Relaxed crystal structures

LuAg2 (I4/mmm), relaxed in r2SCAN+rVV10:
{"group": "I4/mmm", "cell": {"a": 3.61, "c": 9.07}, "sites": [["Lu", "2a", 0, 0, 0], ["Ag", "4e", 0, 0, 0.3305]]}

LuAg2 (I4/mmm), relaxed in PBEsol:
{"group": "I4/mmm", "cell": {"a": 3.602, "c": 9.015}, "sites": [["Lu", "2a", 0, 0, 0], ["Ag", "4e", 0, 0, 0.3305]]}

Ag13Ga2 (P-1), relaxed in r2SCAN+rVV10:
{"group": "P-1", "cell": {"a": 4.985, "b": 7.035, "c": 7.624, "alpha": 109.15, "beta": 95.61, "gamma": 89.52}, "sites": [["Ag", "1a", 0, 0, 0], ["Ag", "2i", 0.1375, 0.2568, 0.7909], ["Ag", "2i", 0.1992, 0.4007, 0.1962], ["Ag", "2i", 0.2644, 0.5269, 0.5985], ["Ag", "2i", 0.3324, 0.6646, 0.0017], ["Ag", "2i", 0.3858, 0.8044, 0.406], ["Ag", "2i", 0.4705, 0.9298, 0.7997], ["Ga", "2i", 0.07, 0.1385, 0.3942]]}

Ag3ZnAl2 (Pmmn), relaxed in r2SCAN+rVV10:
{"group": "Pmmn", "origin": 2, "cell": {"a": 4.626, "b": 8.656, "c": 4.756}, "sites": [["Ag", "2a", 0.25, 0.25, 0.0971], ["Ag", "4e", 0.25, 0.5821, 0.1031], ["Zn", "2b", 0.25, 0.75, 0.5952], ["Al", "4e", 0.25, 0.084, 0.5915]]}

Mg2Ag3 (I4/mmm), relaxed in r2SCAN+rVV10:
{"group": "I4/mmm", "cell": {"a": 3.36, "c": 15.54}, "sites": [["Mg", "4e", 0, 0, 0.3971], ["Ag", "2a", 0, 0, 0], ["Ag", "4e", 0, 0, 0.1997]]}

SrMgAg2 (P63/mmc), relaxed in r2SCAN+rVV10:
{"group": "P6_3/mmc", "cell": {"a": 4.745, "c": 10.457}, "sites": [["Sr", "2c", "1/3", "2/3", 0.25], ["Mg", "2a", 0, 0, 0], ["Ag", "4f", "1/3", "2/3", 0.5551]]}

SrMgAg2 (Pnma), relaxed in r2SCAN+rVV10:
{"group": "Pnma", "cell": {"a": 7.785, "b": 7.271, "c": 7.063}, "sites": [["Sr", "4c", 0.0153, 0.25, 0.1642], ["Mg", "4c", 0.3632, 0.25, 0.8259], ["Ag", "8d", 0.1691, 0.0578, 0.5588]]}
